Relaxed structures: amorphous Ge33As14Te53

A learned potential made each cell by melting and quenching, and DFT then relaxed it at 0 K.

A cell of the glass, with its volume free (14 As, 33 Ge and 53 Te atoms), relaxed in r2SCAN+rVV10:
100
Lattice="14.5809 0 0 0 14.5809 0 0 0 14.5809" pbc="T T T"
Te 10.679 9.102 0.037
Te 13.908 6.834 0.229
Te 7.089 10.004 0.958
Te 5.03 0.38 1.304
Te 9.581 5.236 1.27
Te 5.606 6.46 1.75
Te 12.639 1.178 1.879
Ge 4.804 10.866 1.902
Te 1.296 9.525 1.989
Ge 0.322 14.241 2.119
Ge 8.215 13.449 2.186
Ge 10.434 2.993 2.585
Te 10.718 12.703 2.609
Te 8.138 1.457 2.898
Te 2.1 5.591 2.945
Ge 14.364 7.278 2.87
Ge 7.933 7.147 3.195
Ge 4.625 13.001 3.162
Te 2.098 1.274 3.431
Te 12.815 4.853 3.4
Ge 3.544 9.303 3.402
Te 0.052 11.762 3.385
As 9.869 10.478 3.614
As 4.233 6.969 3.894
Te 12.168 9.179 3.912
Ge 12.927 2.279 4.336
Te 6.961 4.831 4.26
Te 6.896 12.889 4.432
Te 6.668 9.032 4.816
Ge 2.654 13.41 4.835
As 10.636 2.91 5.123
As 10.534 7.454 5.059
As 9.325 0.812 5.186
Te 13.277 13.822 5.275
Te 5.131 1.873 5.424
Ge 1.246 4.877 5.363
As 0.584 2.391 5.465
Te 2.814 10.313 5.776
As 12.067 5.675 5.874
Te 9.453 11.186 6.187
Te 14.373 6.817 6.422
Ge 7.504 1.919 6.546
Te 8.087 4.455 6.832
Te 4.378 14.179 6.784
As 6.08 7.657 6.922
Ge 11.741 12.414 6.937
Ge 0.74 14.473 7.031
Te 3.134 4.985 7.147
Ge 10.551 8.834 7.197
Ge 4.477 9.452 7.669
As 13.768 3.088 7.862
Te 13.13 10.419 7.999
Te 11.077 14.568 8.231
Te 1.056 11.921 8.317
Te 8.153 8.426 8.485
Te 7.086 0.78 8.836
Ge 1.326 3.972 8.782
Te 5.532 11.582 8.846
Ge 8.784 13.244 8.9
As 14.211 0.935 9.094
Te 11.421 6.576 9.11
Ge 12.223 4.119 9.567
Ge 8.779 5.887 9.57
Te 3.023 8.206 9.558
Te 2.124 1.703 9.741
Te 10.053 2.766 9.998
Te 5.384 3.975 10.319
Te 0.88 5.757 10.595
As 5.427 7.888 10.65
Te 10.26 10.257 10.891
Te 1.077 12.966 10.898
Ge 13.035 11.819 11.048
Te 5.64 10.43 11.402
Ge 11.152 0.676 11.588
Te 8.809 13.696 11.576
Ge 6.767 2.017 11.674
As 13.354 4.688 11.652
Te 14.009 9.368 11.792
Ge 2.3 9.963 11.881
Te 4.615 0.166 11.978
Te 8.332 6.895 12.174
As 10.751 7.933 12.274
Te 13.944 2.287 12.508
Ge 4.861 4.812 12.726
As 5.049 7.311 13.072
Ge 10.056 11.635 13.198
Ge 9.102 4.224 13.275
Te 2.516 7.662 13.427
Te 12.567 12.727 13.646
Te 2.636 3.915 13.788
Ge 3.073 1.277 14.015
Te 10.067 1.524 13.966
Ge 5.411 13.172 13.962
Ge 11.624 5.619 14.054
Te 0.813 14.224 14.08
Te 6.609 3.453 14.17
Ge 12.25 3.032 14.383
Ge 13.344 9.9 14.401
Te 3.33 11.581 14.44
Ge 7.796 12.318 14.512

A cell of the glass, with its volume free (14 As, 33 Ge and 53 Te atoms), relaxed in r2SCAN+rVV10:
100
Lattice="14.702 0 0 0 14.702 0 0 0 14.702" pbc="T T T"
Ge 3.11 6.111 0.547
Ge 4.919 13.616 0.464
Te 4.45 10.896 0.622
Ge 13.571 8.866 0.74
Ge 0.955 14.232 0.659
Te 7.661 7.66 1.224
Ge 8.607 11.37 1.249
Te 10.322 13.479 1.191
Te 12.237 2.804 1.285
Ge 10.254 7.199 1.429
Ge 8.179 0.15 1.478
As 8.93 3.986 1.64
Te 4.848 4.025 1.654
Te 0.198 5.802 1.698
Te 3.243 0.52 1.792
Te 0.441 10.884 1.821
Te 4.304 8.116 2.043
Ge 0.171 3.073 2.113
Te 11.247 9.491 2.139
Ge 7.041 5.391 2.362
Te 6.53 13.112 2.554
Ge 12.876 12.219 2.736
Te 13.972 0.014 2.851
Ge 8.387 2.046 3.033
Te 10.449 5.331 3.304
Ge 2.734 8.417 4.242
Te 6.065 1.949 4.264
Ge 0.244 5.868 4.263
Te 10.454 1.524 4.506
Ge 0.852 10.304 4.487
As 2.634 5.846 4.638
Te 2.746 12.379 4.648
Ge 0.985 14.233 4.811
Te 6.453 5.539 4.912
Te 13.527 7.965 4.929
Te 6.835 9.995 4.86
Te 2.411 1.727 5.043
As 9.176 14.04 5.172
Te 13.635 3.895 5.338
As 9.998 7.802 5.371
Te 12.933 11.737 5.42
Ge 7.613 7.685 5.829
Ge 7.233 0.579 6.127
Te 4.283 9.558 6.133
As 0.894 2.996 6.796
As 14.367 13.461 6.78
Ge 2.327 5.06 6.936
As 10.325 9.689 6.97
Ge 8.262 11.202 6.957
Te 12.477 0.585 7.11
Te 10.525 5.852 7.074
Te 5.756 13.485 7.27
As 10.451 13.554 7.255
Ge 14.425 7.91 7.394
Te 4.63 3.964 7.549
Te 1.495 9.897 7.595
Te 8.18 2.385 7.778
Te 3.489 14.683 8.333
Te 6.962 7.538 8.381
Ge 10.548 7.921 8.649
As 1.042 6.213 8.686
Ge 9.337 0.356 8.938
Te 6.879 10.255 9.013
As 12.847 8.718 9.131
Te 12.122 3.543 9.386
As 2.404 8.173 9.467
As 12.973 12.171 9.724
Ge 0.063 3.238 9.883
Te 0.517 0.632 10.027
Ge 4.715 3.502 10.104
Ge 11.104 1.365 10.342
Te 10.583 11.312 10.284
Te 7.675 13.755 10.46
Te 7.296 3.845 10.563
Te 4.235 1.004 10.771
Ge 12.944 14.417 10.755
As 13.505 7.075 10.86
Te 9.538 7.584 11.026
Te 3.493 11.51 11.085
Ge 0.647 8.671 11.194
Te 3.151 5.095 11.475
Ge 14.283 10.947 11.498
Te 5.905 8.375 12.084
As 9.597 13.001 12.118
Ge 11.74 7.914 12.366
Te 10.042 2.148 12.612
Te 14.293 3.657 12.626
Te 1.4 12.554 12.559
Ge 3.932 9.8 12.978
Te 6.977 4.7 13.224
Ge 4.809 6.31 13.217
Te 7.983 11.3 13.296
Te 12.413 10.367 13.353
Te 13.015 14.184 13.355
Ge 12.437 2.02 13.59
Te 1.769 8.373 13.567
Te 6.757 0.576 13.936
Ge 5.094 2.813 13.873
Te 11.673 6.078 14.209
Te 1.435 2.205 14.44

A cell of the glass, with its volume free (14 As, 33 Ge and 53 Te atoms), relaxed in r2SCAN+rVV10:
100
Lattice="14.6777 0 0 0 14.6777 0 0 0 14.6777" pbc="T T T"
Te 5.941 12.297 0.194
Te 1.647 2.652 0.439
Te 13.315 2.819 0.437
Ge 4.382 14.397 0.6
Te 13.705 8.266 0.653
Te 10.252 2.553 0.905
Ge 0.511 10.517 1.099
Te 8.284 9.036 1.203
Te 5.54 6.527 1.284
Te 13.15 0.096 1.45
Ge 9.316 4.962 1.46
Te 2.142 13.42 1.629
Te 1.338 5.428 1.879
As 10.541 10.309 1.946
Te 7.255 1.843 2.21
Te 9.54 12.762 2.231
Te 11.382 6.13 2.475
Ge 7.148 11.459 2.528
Te 13.261 11.855 2.541
Ge 3.743 4.439 2.56
Ge 1.025 1.129 2.694
Ge 4.961 0.785 2.798
As 7.325 5.418 2.936
Te 0.914 7.964 3.357
As 5.042 9.656 3.379
Ge 8.229 7.669 3.499
Te 5.884 13.451 4.209
Te 3.205 1.993 4.286
As 3.89 11.69 4.3
Te 13.769 3.703 4.418
Ge 10.574 7.921 4.365
Ge 3.269 8.222 4.444
Te 9.707 3.6 4.607
Te 4.169 5.815 4.849
Ge 14.464 10.967 4.825
As 6.595 8.675 5.103
As 8.279 1.486 5.218
Te 0.597 13.589 5.338
Te 11.325 13.986 5.338
Te 8.382 10.576 5.384
Ge 13.14 6.573 6
Ge 11.866 2.837 6.067
Ge 1.132 3.631 6.241
Te 12.161 11.102 6.396
Te 6.456 2.818 6.528
Te 9.574 6.449 6.649
As 4.162 11.416 6.726
Te 2.602 9.316 6.759
Ge 13.357 0.288 6.908
Ge 9.494 0.317 7.037
Te 0.982 6.334 6.986
Ge 2.26 12.92 7.306
Te 7.389 13.49 7.666
Te 11.904 4.993 7.88
Te 12.914 8.742 7.913
Ge 5.746 0.824 8.053
Ge 8.933 10.653 8.059
Te 5.104 6.32 8.226
Ge 10.246 8.487 8.202
Ge 13.11 12.826 8.338
Te 3.186 0.321 8.557
Te 14.344 3.221 8.608
Te 3.518 4.093 8.72
Te 6.697 9.305 8.686
Te 10.645 1.556 9.087
Te 0.727 11.841 9.17
Ge 1.22 5.231 9.462
Te 7.817 3.721 10.235
Te 2.648 8.241 10.243
As 11.613 12.22 10.259
Ge 6.246 1.548 10.406
Ge 6.27 5.802 10.491
Te 10.106 7.623 10.688
Ge 7.532 7.944 10.716
Ge 10.286 14.345 10.913
Te 14.533 0.643 11.244
Te 7.632 14.18 11.427
Te 11.507 3.835 11.597
Te 13.443 9.167 11.579
Te 3.972 1.933 11.887
Te 0.474 5.297 12.014
Ge 13.048 13.241 12.017
As 4.549 5.389 12.17
Ge 0.956 7.856 12.234
Ge 4.23 7.836 12.328
Ge 12.676 1.855 12.711
Te 6.377 9.215 12.69
Ge 9.212 2.989 12.873
As 3.503 14.272 12.92
Te 9.187 11.381 13.036
Te 0.343 11.915 13.236
As 11.31 14.532 13.257
Te 8.715 5.631 13.567
As 11.799 8.639 13.592
Ge 6.162 5.001 13.976
As 1.14 14.445 13.967
Te 2.565 8.47 14.216
Te 6.095 2.385 14.342
As 11.405 10.957 14.359
Ge 8.397 13.623 14.419

A cell of the glass, with its volume free (14 As, 33 Ge and 53 Te atoms), relaxed in r2SCAN+rVV10:
100
Lattice="14.5891 0 0 0 14.5891 0 0 0 14.5891" pbc="T T T"
Ge 13.874 0.477 0.103
Te 0.639 4.235 0.136
Te 7.578 1.605 0.371
Te 0.023 9.708 0.371
Te 12.029 2.334 0.522
Te 8.576 5.565 0.553
Ge 3.264 4.745 0.715
As 8.358 11.269 0.682
Ge 6.167 12.48 1.038
Ge 12.351 11.092 1.056
Te 12.683 6.122 1.519
Te 4.385 10.62 1.612
Te 10.045 13.159 1.775
Ge 4.43 0.495 2.11
Te 13.752 13.287 2.13
Ge 10.182 7.146 2.225
Ge 1.774 12.03 2.275
Ge 8.366 0.371 2.537
Ge 7.39 3.762 2.501
Ge 14.222 8.074 2.829
Te 1.84 5.742 2.949
Ge 11.79 0.787 3.015
Te 4.713 2.969 2.956
As 5.199 6.91 2.961
Te 8.251 9.767 2.976
Ge 5.754 9.28 3.42
Te 11.973 9.869 3.5
Te 6.337 13.592 3.5
Te 2.439 14.318 3.65
Te 14.019 2.351 3.844
Ge 12.792 4.844 3.879
Te 9.328 2.324 3.979
Te 1.466 10.187 4.37
Te 10.379 5.481 4.587
Te 6.93 5.795 4.582
As 3.461 6.784 4.717
Ge 13.453 11.661 5.008
Te 14.239 6.441 5.393
Te 11.483 13.899 5.585
As 3.38 11.565 5.654
As 4.576 4.723 5.819
Te 5.3 9.802 5.992
Ge 13.338 1.059 6.125
Ge 11.877 7.691 6.133
Te 6.336 1.773 6.526
Te 8.754 8.285 6.932
Te 2.127 3.386 6.955
As 8.853 10.904 7.038
Te 13.127 10.083 7.289
Te 0.508 14.077 7.253
Te 4.809 14.241 7.342
Te 12.494 3.083 7.528
As 10.14 1.978 7.794
Te 1.459 7.803 7.807
Ge 2.57 1.036 7.855
Te 8.788 4.228 7.949
Te 5.267 6.075 8.01
Te 2.648 11.704 8.216
Ge 10.919 10.993 8.382
Te 12.03 6.361 8.634
Ge 6.849 2.739 8.892
Te 7.141 11.485 8.96
Ge 9.832 7.767 9.316
Ge 2.735 9.382 9.445
Te 11.536 13.292 9.368
As 4.756 3.964 9.498
Ge 14.271 7.43 9.744
Ge 10.327 1.279 10.249
As 4.939 8.647 10.263
Te 3.16 1.051 10.545
As 10.608 9.739 10.46
Te 7.648 0.89 10.568
Te 1.266 5.513 10.913
Te 8.257 6.59 10.953
As 13.629 9.456 11.067
Ge 8.457 10.769 11.133
Te 13.646 1.963 11.194
Ge 2.479 13.07 11.208
Ge 3.803 6.753 11.509
Te 5.164 12.545 11.503
As 5.498 4.96 11.65
Te 1.52 9.759 11.753
Te 9.566 3.323 11.923
Ge 11.642 12.138 11.853
Ge 1.531 2.605 12.294
Te 11.853 4.979 12.348
As 4.742 10.084 12.327
Te 13.619 13.999 12.273
Te 9.103 12.858 12.582
Ge 9.895 6.593 13.08
Te 7.135 9.416 13.104
Te 4.511 3.17 13.26
Ge 13.201 8.117 13.259
Ge 0.873 6.569 13.411
Ge 10.005 1.134 13.645
Te 10.647 8.965 13.961
Te 2.42 13.354 13.959
Te 3.552 7.249 14.093
Ge 5.074 14.364 14.187
As 1.634 1.258 14.471

A cell of the glass, with its volume free (14 As, 33 Ge and 53 Te atoms), relaxed in r2SCAN+rVV10:
100
Lattice="14.781 0 0 0 14.781 0 0 0 14.781" pbc="T T T"
Ge 4.434 6.558 0.23
Te 10.294 3.269 0.431
Te 1.819 1.058 0.544
As 13.005 6.283 0.728
Te 5.896 0.47 0.766
Te 1.372 4.795 1.376
As 12.214 1.842 1.549
Ge 2.434 7.129 1.51
Ge 11.037 7.478 1.583
Te 11.312 12.729 1.566
Te 5.716 4.895 1.917
As 10.41 0.291 2.268
Ge 3.371 3.322 2.378
Te 7.144 8.992 2.692
Ge 5.181 10.905 2.724
Te 7.485 12.529 2.691
Te 0.163 10.538 2.772
Te 2.118 13.25 2.922
Te 9.959 5.558 3.058
As 11.319 9.402 3.145
As 13.554 8.443 3.53
Te 14.54 14.63 3.524
Ge 5.685 6.974 3.564
Te 3.286 8.086 3.791
Te 8.221 2.503 4.071
Te 4.619 0.656 4.199
As 11.263 12.316 4.31
Ge 13.774 12.244 4.389
As 11.434 0.008 4.512
Te 13.697 4.335 4.477
Ge 6.319 13.442 4.797
Te 3.195 4.364 5.083
Ge 10.232 8.639 5.201
Te 4.796 11.405 5.497
As 10.253 6.215 5.586
Ge 2.77 13.49 5.583
Ge 9.464 0.854 5.707
Te 7.918 9.738 5.686
Ge 0.859 3.337 5.903
Te 6.678 6.206 5.862
Ge 4.705 2.413 6.142
Ge 6.928 3.587 6.056
Ge 1.335 0.886 6.233
Ge 12.683 6.03 6.19
Te 13.896 8.485 6.225
Te 0.511 11.753 6.5
Te 7.73 14.102 6.881
Ge 11.553 9.55 7.05
Te 11.388 12.138 7.388
Te 10.655 2.298 7.485
Te 13.884 0.729 7.714
Te 3.363 1.516 8.141
Ge 0.5 4.537 8.058
Te 2.063 6.612 8.201
Te 8.348 3.612 8.279
Ge 8.238 9.645 8.345
As 13.014 5.365 8.523
Ge 13.856 12.84 8.53
Te 10.448 8.312 9.092
Te 5.919 8.579 9.072
Te 5.163 4.575 9.318
Ge 14.513 7.294 9.41
As 4.656 12.579 9.828
Te 2.067 13.099 9.801
Te 8.065 11.775 9.897
As 6.97 6.414 10.03
Te 7.396 0.83 10.237
Te 1.154 3.396 10.31
Te 13.625 9.963 10.332
Ge 14.444 1.143 10.538
Te 12.242 2.662 11.133
Ge 6.029 2.844 11.131
Te 2.857 9.133 11.145
Ge 1.116 11.06 11.195
Te 11.143 13.437 11.274
Ge 5.511 14.276 11.446
Ge 4.68 10.911 11.687
Te 14.591 6.022 11.848
Te 3.846 1.504 11.932
As 7.137 10.291 11.871
Ge 12.744 11.633 12.219
Ge 6.108 6.27 12.319
Ge 11.527 0.759 12.729
Te 10.058 6.792 12.693
Te 7.514 4.108 12.839
Te 3.623 5.543 12.764
Te 0.207 12.342 13.355
Te 14.758 2.306 13.548
Ge 12.01 5.051 13.461
Ge 5.871 13.451 13.744
Ge 13.887 7.825 13.785
Te 7.957 11.909 13.849
Te 9.233 1.086 13.852
Te 3.829 11.866 13.977
Te 6.386 8.091 14.164
Te 12.165 9.994 14.316
As 13.183 0.429 14.532
As 9.856 8.638 14.486
Ge 4.13 2.251 14.575
Te 1.375 8.898 14.76

A cell of the glass, with its volume free (14 As, 33 Ge and 53 Te atoms), relaxed in r2SCAN+rVV10:
100
Lattice="14.5906 0 0 0 14.5906 0 0 0 14.5906" pbc="T T T"
As 0.42 3.278 0.089
Ge 7.668 13.443 0.069
Te 2.126 13.867 0.136
Ge 12.291 8.112 0.387
Te 6.599 4.134 0.56
Te 6.387 8.141 0.646
Te 13.298 5.623 0.725
Ge 8.212 6.238 0.731
Ge 2.723 3.638 0.833
Te 5.763 0.552 0.878
As 2.663 6.1 1.164
Te 14.255 9.625 1.295
Ge 5.087 6.08 1.56
As 4.206 13.16 1.623
As 10.353 8.744 1.803
Te 11.275 12.714 1.86
Te 7.457 11.494 1.952
As 0.372 14.079 2.038
Te 9.389 2.055 2.226
Ge 12.027 1.747 2.379
Ge 0.279 7.368 2.666
Te 9.717 6.457 2.887
Te 3.432 2.825 3.226
As 1.345 12.048 3.177
Te 4.686 10.249 3.34
As 11.932 9.854 3.422
Te 13.584 3.54 3.484
Ge 9.264 12.415 3.511
Ge 1.849 0.76 3.579
As 12.502 14.28 3.701
Ge 6.841 8.358 3.876
Ge 8.854 0.216 4.032
As 3.339 13.426 4.023
Te 5.599 5.928 4.102
Te 2.523 8.568 4.223
Te 12.936 7.772 4.706
Te 9.904 10.468 5.134
Te 14.201 11.695 5.138
Te 6.517 0.577 5.176
Te 0.001 1.53 5.367
Te 1.329 5.672 5.376
Te 10.84 0.364 5.667
Ge 5.085 11.045 5.871
Ge 0.469 9.25 5.994
Te 9.145 3.877 6.075
Ge 3.761 6.707 6.39
Te 7.055 12.755 6.408
Te 6.193 8.752 6.629
Ge 1.968 3.267 6.671
As 1.868 13.342 6.884
Ge 7.931 6.052 7.223
Te 11.781 4.027 7.307
Te 10.096 7.612 7.406
Te 2.98 10.97 7.477
Te 3.486 0.707 7.641
Ge 0.164 6.572 7.729
Te 4.527 4.424 7.883
Ge 7.319 2.782 7.95
As 8.615 9.683 8.098
Te 12.801 14.324 8.529
Te 0.205 3.92 8.676
Te 2.524 7.621 8.785
Ge 0.455 13.082 8.936
Te 8.59 0.468 9.107
Te 0.157 10.507 9.166
Te 11.045 10.695 9.334
Ge 10.708 4.017 9.694
Te 8.184 4.816 9.721
Te 5.393 13.013 9.814
Ge 2.485 1.753 10.002
Ge 2.929 5.262 9.952
Te 7.316 8.956 10.285
Ge 10.393 1.753 10.555
Te 11.732 8.241 10.565
Ge 7.296 11.477 10.891
As 12.526 0.623 11.007
Te 5.095 2.221 10.969
Te 1.49 14.029 11.116
Ge 9.719 11.942 11.264
Ge 7.035 0.286 11.431
Te 12.416 4.935 11.422
Ge 0.944 10.172 11.741
As 3.522 10.224 11.702
Te 4.692 6.124 12.068
Te 0.531 7.459 12.09
As 4.027 12.599 12.086
Te 1.353 3.697 12.311
Ge 11.308 13.499 12.338
Te 9.047 2.248 12.719
Ge 11.873 9.448 12.908
Te 13.25 11.758 12.931
Ge 4.085 3.649 13.126
Te 9.587 6.541 13.195
Te 6.268 11.46 13.307
Te 9.51 10.43 13.422
Ge 2.708 7.185 13.514
Ge 11.083 4.362 13.751
Ge 10.2 0.151 14.311
Te 3.266 9.646 14.277
Te 12.712 1.312 14.478
